Relaxed point defects in LiSiSe2 (P-1)

Each is one defect in a periodic cell, named by the atoms that it adds and removes. Nearby atoms may have rearranged, and its site needn't be the most stable one. Unless it was free, the lattice is the bulk crystal's, which may come from another functional.

Se in place of one Si atom (Li12Se25Si11, charge +2), relaxed in r2SCAN:
48
Lattice="-2.131 -6.3584 7.9698 7.3415 0.3716 7.9629 -3.6282 7.0985 7.9647" pbc="T T T"
Si -0.116 -2.024 3.982
Se 1.235 -1.454 5.786
Li 3.64 0.154 5.909
Se -0.961 1.802 6.151
Li -1.159 -3.36 6.575
Si -0.152 -0.153 7.098
Se -1.861 -1.298 7.939
Se 2.982 1.881 8.023
Si 1.204 0.771 8.763
Si -1.557 -6.032 8.932
Li -0.326 -2.713 9.58
Li -2.407 0.538 9.797
Li 2.19 3.993 9.83
Se 6.358 2.012 9.926
Se 1.802 -1.154 10.03
Li 4.186 0.4 10.04
Se -0.163 2.254 9.971
Se -2.477 5.425 10.028
Se -1.541 -0.879 11.932
Si 0.664 -0.506 11.93
Si 0.977 1.743 11.943
Se 3.107 2.359 11.922
Se 1.252 5.748 11.901
Se 0.203 -4.349 12.024
Se -1.997 -3.819 12.022
Se 5.103 -1.182 11.988
Se -3.673 2.667 12.021
Li 4.074 0.654 13.813
Se 3.948 -4.383 13.934
Se 1.79 -1.102 13.865
Se -0.206 2.291 13.874
Li 2.213 3.911 14.012
Li -2.584 0.598 14.081
Li -0.303 -2.816 14.432
Si 0.414 0.351 15.087
Si 3.037 7.042 15.075
Se 1.277 5.851 15.723
Se -1.279 -0.865 15.88
Se 3.499 2.362 15.939
Se -3.39 2.211 16.192
Si 1.76 1.248 16.753
Li 2.553 4.358 17.321
Li -1.86 0.765 17.88
Se 0.375 2.757 17.948
Se 2.437 -0.618 18.006
Si 1.263 0.019 19.878
Si 1.46 2.312 19.937
Se 2.394 -0.611 21.791

Se in place of one Si atom (Li12Se25Si11, charge -2), relaxed in r2SCAN:
48
Lattice="-2.131 -6.3584 7.9698 7.3415 0.3716 7.9629 -3.6282 7.0985 7.9647" pbc="T T T"
Si 0.334 1.264 3.801
Si 0.165 -1.05 3.899
Li 3.58 0.284 5.778
Se -0.686 1.817 5.892
Se 1.265 -1.426 5.961
Li -1.363 -3.018 6.085
Si -0.119 -0.035 7.157
Se 0.233 -4.251 7.581
Se -1.915 -1.099 7.931
Se 5.236 -1.139 8.042
Se 2.951 1.967 7.952
Si 1.258 0.797 8.801
Li -0.823 -2.918 9.656
Li 2.084 3.922 9.677
Se 1.902 -1.114 10.011
Se -0.137 2.227 10.014
Li -2.565 0.47 10.075
Li 4.573 0.734 10.054
Se -3.128 -4.059 10.337
Se -2.228 4.876 10.455
Se 0.409 -4.538 11.766
Se -1.42 -1.185 11.942
Si 0.688 -0.556 11.894
Se -3.767 2.1 11.868
Se 3.137 2.317 11.907
Se 5.306 -1.201 11.952
Si 1.02 1.689 11.955
Se 1.122 5.415 11.998
Se 4.497 5.459 13.725
Li 4.242 0.653 13.773
Se -0.189 2.254 13.842
Se 4.009 -4.601 13.906
Se 1.812 -1.098 13.863
Li -0.527 -2.938 13.965
Li -2.765 0.758 13.99
Li 2.167 3.882 14.158
Si 0.363 0.309 15.065
Si 3.34 6.982 15.09
Se -1.38 -0.828 15.824
Se 3.4 2.343 15.959
Se -4.468 0.954 16.501
Si 1.672 1.198 16.743
Li 2.764 4.27 17.844
Se 2.263 -0.795 17.887
Se 0.26 2.546 18.018
Li -2.385 0.392 18.205
Si 1.118 -0.319 19.844
Si 1.456 1.921 19.9

Se in place of one Si atom (Li12Se25Si11, charge -4), relaxed in r2SCAN:
48
Lattice="-2.131 -6.3584 7.9698 7.3415 0.3716 7.9629 -3.6282 7.0985 7.9647" pbc="T T T"
Se 1.674 1.148 3.921
Si 0.319 -0.694 3.987
Li 3.4 0.425 5.796
Se 1.12 -1.553 6.001
Se -1.077 1.801 6.054
Li -1.002 -3.154 6.268
Si -0.328 0.022 7.138
Se 2.715 2.221 7.75
Se -1.914 -1.296 8.018
Se 0.162 -4.801 8.083
Si 1.159 0.906 8.641
Si -1.602 -5.978 8.82
Se 1.962 -0.886 9.733
Se 6.284 2.055 9.658
Li 1.937 3.944 9.729
Se -2.464 5.467 9.96
Li -0.974 -3.219 10.131
Li -2.47 0.37 10.074
Li 4.295 0.451 10.06
Se -0.226 2.125 10.12
Se 5.495 -0.981 11.936
Se 3.028 2.251 11.914
Se 1.125 5.542 11.904
Se 1.643 -3.106 11.952
Se -1.449 -1.246 12.002
Si 0.85 -1.017 11.955
Si 0.988 1.338 11.954
Se -3.741 2.244 12.04
Li -0.889 -3.355 13.615
Se -0.246 2.169 13.782
Se 4.427 5.467 13.769
Se 3.93 -4.586 13.941
Li -2.607 0.541 13.856
Li 4.13 0.71 13.907
Li 2.121 3.788 14.035
Se 1.923 -0.86 14.237
Si 3.073 6.898 15.064
Si 0.356 0.401 15.211
Se 1.274 5.793 15.746
Se -1.402 -0.733 15.957
Se 3.408 2.404 16.096
Si 1.656 1.308 16.858
Li 2.553 4.476 17.805
Se 2.284 -0.74 17.936
Li -2.299 0.859 18.042
Se 0.302 2.688 18.139
Si 1.132 -0.225 19.855
Si 1.467 2.016 20.002

Se in place of one Si atom (Li12Se25Si11, charge +1, atomic moments summing to 0.6 μB), relaxed in r2SCAN:
48
Lattice="-2.131 -6.3584 7.9698 7.3415 0.3716 7.9629 -3.6282 7.0985 7.9647" pbc="T T T"
Si -0.16 -1.965 3.995
Se 0.198 2.116 4.075
Se 1.178 -1.438 5.813
Li 3.607 0.206 5.836
Se -0.895 1.865 6.302
Li -1.16 -3.362 6.615
Si -0.193 -0.138 7.168
Se -1.889 -1.316 7.985
Se 2.945 1.891 8.005
Si 1.205 0.757 8.795
Si -1.588 -6.01 8.869
Li -0.446 -2.754 9.733
Li 2.193 3.962 9.799
Li -2.371 0.496 9.883
Li 4.255 0.493 9.97
Se -0.146 2.263 10.005
Se -2.513 5.472 10.048
Se 1.799 -1.151 10.064
Se 3.131 2.383 11.932
Se 1.261 5.725 11.873
Se 0.381 -4.387 12.023
Se 5.068 -1.096 11.98
Se -1.533 -0.938 11.963
Si 0.639 -0.5 11.952
Si 1.005 1.74 11.962
Se -3.702 2.708 12.019
Li 4.135 0.718 13.831
Se 3.949 -4.404 13.912
Se 1.793 -1.082 13.883
Se -0.188 2.302 13.885
Li -2.548 0.568 14.029
Li 2.233 3.908 14.003
Li -0.388 -2.823 14.304
Si 3.055 7.008 15.031
Si 0.411 0.353 15.098
Se 1.276 5.843 15.676
Se -1.279 -0.85 15.905
Se 3.514 2.374 15.968
Se -3.392 2.205 16.153
Si 1.763 1.259 16.746
Li 2.55 4.378 17.313
Se 4.214 -4.248 17.689
Li -1.925 0.833 17.942
Se 0.37 2.761 17.942
Se 2.444 -0.616 17.981
Si 1.265 0.001 19.847
Si 1.458 2.297 19.921
Se 2.405 -0.642 21.742

Se in place of one Si atom (Li12Se25Si11, charge -1, atomic moments summing to 0.6 μB), loosely relaxed in r2SCAN:
48
Lattice="-2.131 -6.3584 7.9698 7.3415 0.3716 7.9629 -3.6282 7.0985 7.9647" pbc="T T T"
Si 0.365 1.232 3.848
Si 0.181 -1.074 3.888
Li 3.612 0.276 5.799
Se 1.287 -1.456 5.941
Se -0.687 1.787 5.886
Li -1.364 -3.022 6.055
Si -0.112 -0.083 7.153
Se 0.254 -4.334 7.539
Se -1.892 -1.18 7.928
Se 5.196 -1.128 8.031
Se 2.948 1.965 7.971
Se -1.043 -5.897 8.649
Si 1.25 0.789 8.799
Li 2.064 3.933 9.703
Li -0.723 -2.794 9.777
Se 1.866 -1.137 10.02
Li -2.576 0.487 10.034
Se -0.146 2.217 10.021
Li 4.462 0.658 10.099
Se -3.092 -4.165 10.269
Se -2.212 4.948 10.348
Se 0.415 -4.521 11.773
Se -3.739 2.159 11.831
Se -1.46 -1.187 11.936
Se 5.323 -1.22 11.932
Si 0.666 -0.568 11.91
Se 3.136 2.296 11.936
Si 1.011 1.678 11.963
Se 1.166 5.425 12.039
Li -2.634 0.663 13.726
Li 4.207 0.599 13.776
Se 4.54 5.558 13.804
Se 3.994 -4.547 13.874
Se 1.764 -1.138 13.881
Se -0.199 2.242 13.855
Li -0.535 -2.924 14.026
Li 2.193 3.885 14.161
Si 0.34 0.293 15.087
Si 3.262 7.04 15.082
Se -1.436 -0.802 15.847
Se 3.412 2.293 15.941
Si 1.678 1.173 16.752
Li 2.778 4.261 17.78
Se 2.272 -0.807 17.922
Se 0.273 2.551 18.004
Li -2.312 0.422 18.22
Si 1.153 -0.277 19.88
Si 1.483 1.966 19.886

One interstitial Li atom (Li25Se48Si24, charge +1), relaxed in r2SCAN:
97
Lattice="1.4972 -13.4569 0.005 8.9451 6.3594 -7.9727 9.9999 7.1006 7.959" pbc="T T T"
Si 9.598 6.806 -7.139
Li 11.462 -3.285 -6.178
Li 7.815 3.23 -6.18
Se 9.694 -5.238 -5.89
Se 7.581 -1.855 -5.916
Li 9.989 -0.156 -5.859
Se 10.211 4.857 -5.941
Si 10.879 -5.798 -3.968
Se 6.203 -5.164 -3.974
Se 13.036 -5.203 -3.959
Se 11.049 -1.922 -3.994
Si 6.377 -1.305 -4.014
Si 13.18 -1.296 -3.989
Si 6.722 0.943 -3.964
Si 13.546 0.948 -3.959
Se 8.849 1.572 -3.966
Se 6.911 4.806 -4.015
Se 13.749 4.753 -3.951
Si 9.037 5.411 -4.006
Li 3.086 -0.155 -2.158
Se 4.861 -8.596 -2.067
Li 7.24 -6.876 -2.127
Se 9.735 -5.209 -2.058
Se 7.53 -1.872 -2.069
Se 14.347 -1.879 -2.075
Li 16.71 -0.156 -2.119
Li 9.878 -0.139 -2.11
Se 5.53 1.498 -2.051
Se 12.349 1.504 -2.061
Se 10.211 4.854 -2.082
Se 17.036 4.875 -2.077
Li 12.591 6.537 -2.071
Se 15.006 8.237 -2.043
Li 5.274 -3.608 -1.809
Li 12.092 -3.593 -1.772
Li 7.926 3.129 -1.8
Li 14.765 3.115 -1.783
Si 3.469 -7.158 -0.864
Si 10.313 -7.172 -0.841
Si 6.136 -0.445 -0.848
Si 12.953 -0.439 -0.838
Si 15.625 6.285 -0.832
Se 1.683 -8.266 -0.147
Se 8.574 -8.316 -0.083
Se 4.403 -1.604 -0.084
Se 11.215 -1.582 -0.082
Se 18.048 -1.578 -0.072
Se 13.898 5.133 -0.068
Se 2.363 1.628 0.018
Se 6.559 -5.144 0.066
Se 9.221 1.593 0.065
Se 16.043 1.592 0.057
Se 11.891 8.321 0.051
Se 18.688 8.357 0.062
Si 4.804 -6.258 0.806
Si 7.503 0.423 0.809
Si 14.305 0.454 0.825
Si 10.156 7.181 0.822
Si 16.968 7.193 0.829
Li 5.192 -10.774 1.841
Li 5.731 -3.159 1.795
Li 12.517 -3.119 1.774
Li 8.387 3.621 1.783
Li 15.196 3.604 1.784
Se 8.093 -1.502 2.049
Se 14.9 -1.498 2.034
Se 10.757 5.238 2.034
Se 5.45 -8.187 2.075
Li 7.924 -6.564 2.109
Se 3.426 -4.856 2.074
Se 10.253 -4.848 2.05
Li 17.333 0.145 2.105
Li 10.564 0.165 2.102
Se 6.148 1.881 2.078
Se 12.917 1.888 2.057
Li 13.212 6.887 2.109
Se 15.559 8.608 2.061
Li 3.695 -0.271 2.151
Se 11.588 -1.549 3.95
Si 13.714 -0.929 3.936
Si 9.568 5.8 3.94
Si 11.409 -5.408 3.992
Se 6.733 -4.814 3.99
Se 13.531 -4.778 3.988
Si 6.922 -0.94 3.966
Si 14.075 1.319 3.992
Se 9.384 1.944 3.991
Se 7.443 5.173 3.963
Se 14.254 5.169 3.957
Si 7.269 1.309 4.052
Li 10.411 0.262 5.816
Se 10.219 -4.853 5.903
Se 12.888 1.892 5.902
Se 10.731 5.245 5.882
Li 12.548 -3.173 6.102
Li 8.456 3.516 6.172
Si 10.822 -6.795 7.108

One Li vacancy (Li23Se48Si24, charge -1), relaxed in r2SCAN:
95
Lattice="1.4972 -13.4569 0.005 8.9451 6.3594 -7.9727 9.9999 7.1006 7.959" pbc="T T T"
Si 9.627 6.806 -7.151
Li 7.832 3.251 -6.171
Se 9.733 -5.239 -5.918
Se 7.554 -1.862 -5.93
Li 10.064 -0.321 -5.869
Se 10.218 4.849 -5.927
Si 10.911 -5.768 -3.99
Se 6.205 -5.158 -3.98
Si 6.374 -1.303 -4.016
Si 13.152 -1.332 -4.04
Si 6.726 0.943 -3.954
Si 13.531 0.914 -3.966
Se 8.849 1.568 -3.98
Se 6.909 4.804 -4.003
Se 13.722 4.798 -4.022
Si 9.038 5.442 -4.027
Se 13.043 -5.199 -3.912
Se 11.026 -1.906 -3.923
Se 4.864 -8.587 -2.06
Li 7.23 -6.878 -2.118
Se 9.695 -5.233 -2.075
Se 7.548 -1.874 -2.089
Se 14.35 -1.867 -2.097
Li 3.048 -0.165 -2.08
Li 9.935 -0.159 -2.137
Li 16.702 -0.157 -2.132
Se 10.187 4.85 -2.083
Se 17.008 4.864 -2.079
Li 12.519 6.569 -2.124
Se 15.01 8.232 -2.072
Se 5.536 1.487 -2.042
Se 12.364 1.503 -2.05
Li 5.277 -3.616 -1.79
Li 12.082 -3.598 -1.829
Li 7.928 3.143 -1.819
Li 14.739 3.116 -1.816
Si 10.297 -7.167 -0.853
Si 3.445 -7.164 -0.831
Si 6.149 -0.466 -0.837
Si 12.969 -0.45 -0.845
Si 15.612 6.292 -0.848
Se 1.688 -8.276 -0.126
Se 8.568 -8.319 -0.079
Se 4.437 -1.634 -0.065
Se 18.025 -1.593 -0.085
Se 13.883 5.139 -0.079
Se 11.243 -1.588 -0.048
Se 2.434 1.488 -0.002
Se 6.548 -5.148 0.056
Se 9.218 1.592 0.056
Se 16.046 1.6 0.058
Se 11.876 8.328 0.075
Se 18.673 8.352 0.069
Si 4.817 -6.299 0.839
Si 7.492 0.439 0.828
Si 14.318 0.442 0.822
Si 10.138 7.178 0.821
Si 16.948 7.192 0.827
Li 5.706 -3.159 1.795
Li 12.524 -3.124 1.804
Li 8.352 3.608 1.775
Li 15.184 3.597 1.782
Se 8.102 -1.502 2.05
Se 12.92 1.873 2.048
Se 10.738 5.228 2.034
Se 5.444 -8.209 2.05
Li 7.826 -6.602 2.115
Se 3.426 -4.86 2.072
Se 10.231 -4.867 2.067
Se 14.926 -1.49 2.052
Li 3.682 0.208 2.116
Li 10.566 0.15 2.1
Li 17.43 0.186 2.106
Se 6.099 1.871 2.059
Li 13.195 6.891 2.114
Se 15.55 8.608 2.07
Se 11.595 -1.553 3.943
Se 7.429 5.155 3.948
Si 9.553 5.788 3.945
Si 11.404 -5.42 4.002
Se 6.715 -4.806 3.999
Se 13.528 -4.796 3.994
Si 6.901 -0.94 3.951
Si 13.72 -0.929 3.952
Si 7.26 1.307 3.998
Si 14.075 1.32 3.997
Se 9.387 1.928 3.992
Se 14.247 5.174 3.957
Se 10.218 -4.858 5.908
Li 10.45 0.214 5.866
Se 12.9 1.905 5.893
Se 10.706 5.221 5.884
Li 8.45 3.502 6.169
Li 12.631 -3.222 6.295
Si 10.818 -6.803 7.133
